Relaxed structures from a DFT study of an O vacancy holding one H in amorphous In-Ga-Zn oxide (In:Ga:Zn = 1:4:1)

They can include metastable forms and reference structures, such as a clean host or a free molecule. Learned potentials proposed many of the starting structures, and made any amorphous part.

A periodic cell (Ga48HIn12O101Zn12, charge +1), relaxed in r2SCAN:
174
Lattice="12.9088 0 0 0 12.9088 0 0 0 12.9088" pbc="T T T"
In 1.284 0.144 0.237
O 8.095 1.379 0.222
O 10.79 9.321 0.361
O 4.833 10.814 0.445
O 12.465 1.272 0.571
Ga 7.264 4.057 0.575
O 6.784 5.889 0.618
Ga 6.198 9.663 0.887
O 0.067 3.761 1.019
Ga 4.531 12.534 1.04
Ga 0.843 5.434 1.144
O 7.776 10.678 1.099
Zn 10.987 0.096 1.161
O 12.783 11.505 1.184
O 10.161 2.104 1.259
Ga 8.867 6.548 1.292
O 2.743 12.28 1.426
O 3.912 2.966 1.51
O 4.213 6.709 1.458
O 8.875 4.722 1.635
In 11.844 7.96 1.578
Ga 11.761 2.709 2.014
O 6.975 2.862 1.972
O 2.34 9.602 1.959
Ga 8.527 1.734 2.122
O 0.632 6.945 2.128
Ga 5.99 6.946 2.143
O 7.706 7.718 2.14
O 10.254 7.045 2.443
O 5.421 8.838 2.389
Ga 0.799 10.558 2.538
O 4.879 0.378 2.683
O 9.322 12.808 2.677
Ga 2.575 3.135 2.759
O 1.743 4.751 2.821
Ga 8.412 11.101 2.87
In 5.351 2.451 3.098
Zn 3.547 5.729 3.062
Ga 3.648 8.954 3.051
O 11.343 4.088 3.199
O 12.696 9.161 3.157
O 1.843 1.571 3.329
Ga 9.511 4.339 3.342
O 11.888 1.289 3.375
Zn 2.919 12.81 3.448
O 5.508 6.004 3.637
O 8.952 2.569 3.768
O 2.864 7.434 3.836
O 9.44 9.958 3.811
Ga 0.868 7.746 3.861
O 6.888 11.164 3.87
O 1.395 11.614 3.886
In 8.986 7.88 3.962
Ga 10.586 0.168 4.135
O 3.918 3.698 4.072
Zn 0.034 4.718 4.127
Zn 5.734 12.547 4.313
O 8.786 5.668 4.43
O 4.209 10.05 4.416
Ga 0.437 1.52 4.527
Zn 6.128 9.487 4.466
O 11.518 11.565 4.554
O 6.221 1.49 4.843
O 12.746 6.472 4.786
O 7.16 7.989 5.073
O 0.475 3.197 5.283
Ga 6.002 6.544 5.339
O 3.988 12.724 5.284
O 10.416 8.304 5.526
O 1.39 8.505 5.521
Ga 10.621 10.164 5.487
Ga 0.403 11.435 5.455
In 8.102 1.855 5.65
O 9.732 0.581 5.679
Ga 3.882 4.318 5.87
Ga 2.903 7.451 5.855
Ga 3.581 10.987 5.887
O 0.404 0.359 5.952
Ga 11.64 7.1 6.077
O 4.714 7.653 6.086
Ga 8.856 5.364 6.227
O 2.559 5.606 6.201
O 5.578 4.923 6.253
Zn 4.524 1.319 6.454
O 8.221 3.672 6.53
O 12.364 10.216 6.544
O 10.598 5.659 6.624
O 1.925 10.933 6.594
O 3.146 2.849 6.702
Ga 1.357 3.262 6.886
O 9.579 10.909 6.891
O 4.84 10.43 7.116
Ga 1.014 9.372 7.256
O 7.608 6.051 7.437
Ga 10.12 12.658 7.422
O 5.857 2.371 7.521
Ga 6.71 4.1 7.647
O 12.459 7.48 7.747
O 2.408 8.023 7.725
Zn 5.292 8.585 7.656
Ga 12.7 0.344 7.774
O 8.693 1.008 8.012
O 0.356 4.461 7.965
Zn 11.23 4.733 8.099
O 0.882 1.953 8.155
In 1.431 6.228 8.168
O 4.311 0.273 8.399
O 11.054 2.916 8.609
In 8.611 10.101 8.642
Ga 5.056 11.473 8.628
O 9.48 8.1 8.745
O 6.911 11.564 8.697
O 6.961 8.739 8.816
Ga 7.901 7.107 8.906
Ga 9.345 2.417 9.043
O 1.093 12.602 9.011
O 8.154 3.761 9.139
Ga 11.173 7.49 9.104
Zn 2.522 0.963 9.249
Ga 5.19 1.876 9.158
O 1.193 9.713 9.22
Ga 12.78 2.943 9.349
O 5.716 4.415 9.283
O 2.881 5.16 9.283
O 4.705 7.572 9.306
O 9.536 11.897 9.341
Ga 7.848 12.897 9.558
Ga 4.539 5.765 9.668
O 10.943 5.766 9.719
In 2.903 8.629 9.78
O 4.379 10.303 9.913
O 6.681 1.402 10.156
O 3.715 2.193 10.2
Ga 0.985 11.23 10.177
O 1.241 7.044 10.278
O 7.397 6.205 10.479
Zn 5.828 9.174 10.457
O 12.256 1.444 10.617
Ga 7.133 4.187 10.606
O 9.457 1.449 10.681
O 11.474 8.322 10.723
In 10.85 12.716 10.701
O 0.468 3.833 10.81
H 11.552 2.067 10.945
Zn 1.794 5.167 10.873
O 12.244 11.253 11.015
O 8.789 9.757 11.153
O 7.459 12.229 11.398
O 4.764 5.997 11.537
Ga 0.145 7.719 11.569
In 10.692 5.302 11.728
O 1.995 11.631 11.688
Ga 9.948 8.535 11.799
Ga 6.431 6.759 11.944
O 3.237 8.382 11.899
Ga 6.723 0.951 11.986
O 11.115 3.307 11.956
O 8.535 4.042 11.988
O 6.059 3.412 12.058
Ga 9.495 2.432 12.329
In 3.96 2.599 12.307
Ga 0.175 2.766 12.336
O 6.303 8.568 12.256
O 1.919 1.991 12.408
O 9.431 6.875 12.439
Ga 8.579 11.16 12.357
O 5.028 0.78 12.635
O 0.576 9.165 12.627
O 10.238 11.981 12.621
O 2.175 5.484 12.743
O 12.321 6.393 12.717
Ga 3.52 6.742 12.71
Ga 12.114 10.473 12.675
In 2.783 10.128 12.903

A periodic cell (Ga48HIn12O101Zn12, charge +1), relaxed in HSE06:
174
Lattice="12.9088 0 0 0 12.9088 0 0 0 12.9088" pbc="T T T"
In 1.293 0.145 0.23
O 8.095 1.393 0.218
O 10.837 9.307 0.366
O 4.822 10.821 0.449
O 12.485 1.273 0.58
Ga 7.254 4.053 0.565
O 6.784 5.889 0.617
Ga 6.189 9.671 0.879
O 0.072 3.762 1.016
Ga 4.526 12.536 1.05
Zn 10.992 0.105 1.142
Ga 0.846 5.434 1.138
O 7.77 10.674 1.11
O 10.171 2.093 1.246
O 12.808 11.501 1.166
Ga 8.86 6.54 1.297
O 4.217 6.731 1.437
O 2.741 12.314 1.431
O 3.916 2.95 1.511
O 8.872 4.721 1.634
In 11.831 7.946 1.604
O 2.361 9.625 1.936
Ga 11.763 2.709 2.007
O 6.979 2.862 1.968
Ga 8.535 1.742 2.108
O 0.599 6.918 2.147
Ga 5.985 6.95 2.138
O 7.701 7.699 2.151
O 5.422 8.845 2.382
O 10.238 7.051 2.452
Ga 0.818 10.562 2.521
O 4.882 0.379 2.687
O 9.313 12.813 2.687
Ga 2.596 3.135 2.772
O 1.763 4.748 2.808
Ga 8.409 11.104 2.879
Zn 3.529 5.76 3.035
Ga 3.65 8.967 3.042
In 5.36 2.442 3.087
O 12.72 9.161 3.135
O 11.351 4.091 3.184
Ga 9.523 4.354 3.332
O 11.88 1.298 3.384
O 1.839 1.59 3.354
Zn 2.908 12.827 3.453
O 5.479 6.014 3.626
O 8.968 2.584 3.744
O 2.849 7.457 3.822
O 9.428 9.951 3.814
Ga 0.861 7.749 3.869
O 6.896 11.172 3.887
O 1.389 11.612 3.88
In 8.975 7.877 3.97
Ga 10.58 0.173 4.138
O 3.938 3.671 4.075
Zn 0.031 4.729 4.129
Zn 5.742 12.562 4.317
O 8.799 5.661 4.439
O 4.207 10.052 4.412
Ga 0.425 1.534 4.535
Zn 6.13 9.493 4.456
O 11.501 11.569 4.56
O 6.249 1.5 4.822
O 12.739 6.481 4.796
O 7.147 7.976 5.062
O 0.461 3.206 5.294
Ga 5.979 6.543 5.324
O 3.995 12.729 5.29
Ga 0.395 11.439 5.443
O 10.413 8.303 5.519
O 1.392 8.5 5.524
Ga 10.616 10.162 5.485
In 8.119 1.883 5.593
O 9.72 0.594 5.679
O 0.389 0.359 5.946
Ga 3.882 4.317 5.861
Ga 2.897 7.448 5.852
Ga 3.584 10.993 5.879
Ga 11.623 7.093 6.084
O 4.704 7.654 6.08
O 5.575 4.929 6.248
Ga 8.852 5.348 6.233
O 2.566 5.61 6.191
Zn 4.493 1.323 6.474
O 8.203 3.661 6.53
O 12.369 10.213 6.528
O 10.59 5.647 6.631
O 1.925 10.936 6.573
O 3.126 2.861 6.693
Ga 1.343 3.268 6.894
O 9.579 10.911 6.89
O 4.835 10.434 7.111
Ga 1.024 9.384 7.243
Ga 10.113 12.66 7.42
O 5.821 2.381 7.539
O 7.624 6.037 7.452
Zn 5.288 8.588 7.648
Ga 6.697 4.094 7.651
O 2.393 8.018 7.723
Ga 12.701 0.344 7.771
O 12.439 7.462 7.751
O 8.709 0.982 8.047
O 0.363 4.468 7.977
Zn 11.242 4.746 8.116
O 0.865 1.956 8.156
In 1.428 6.233 8.169
O 4.313 0.26 8.408
O 11.043 2.929 8.63
In 8.607 10.092 8.616
Ga 5.058 11.463 8.624
O 9.478 8.107 8.748
O 6.911 11.545 8.704
O 6.967 8.733 8.808
Ga 7.905 7.105 8.908
O 1.088 12.61 9.017
Ga 9.341 2.403 9.059
O 8.131 3.727 9.146
Ga 11.167 7.495 9.111
Ga 5.199 1.843 9.172
O 1.211 9.731 9.205
Zn 2.526 0.958 9.261
O 5.727 4.456 9.279
O 2.878 5.184 9.288
O 4.694 7.585 9.297
Ga 12.762 2.923 9.362
O 9.534 11.859 9.358
Ga 7.857 12.868 9.563
Ga 4.536 5.781 9.665
O 10.934 5.777 9.733
In 2.898 8.633 9.767
O 4.376 10.3 9.902
O 6.682 1.363 10.165
O 3.734 2.173 10.216
Ga 0.982 11.234 10.174
O 1.232 7.049 10.269
Zn 5.819 9.162 10.446
O 7.408 6.217 10.49
O 12.237 1.432 10.629
Ga 7.127 4.201 10.606
O 9.473 1.442 10.694
O 11.477 8.319 10.729
In 10.839 12.694 10.703
O 0.475 3.809 10.81
Zn 1.774 5.17 10.867
H 11.54 2.05 10.961
O 12.248 11.254 11.017
O 8.795 9.729 11.199
O 7.48 12.209 11.408
O 4.767 6.021 11.527
Ga 0.149 7.718 11.569
In 10.711 5.307 11.733
O 1.991 11.631 11.69
Ga 9.968 8.524 11.821
Ga 6.433 6.762 11.949
O 3.238 8.391 11.877
Ga 6.741 0.917 11.989
O 11.115 3.319 11.964
O 8.523 4.037 11.99
O 6.043 3.436 12.051
Ga 9.495 2.443 12.322
In 3.976 2.574 12.315
Ga 0.186 2.761 12.343
O 6.29 8.569 12.258
O 1.93 1.983 12.406
Ga 8.591 11.14 12.374
O 9.457 6.865 12.459
O 0.611 9.168 12.594
O 10.24 11.976 12.623
O 5.052 0.774 12.652
O 2.166 5.517 12.734
O 12.327 6.398 12.714
Ga 3.522 6.757 12.693
Ga 12.151 10.459 12.67
In 2.79 10.125 12.879
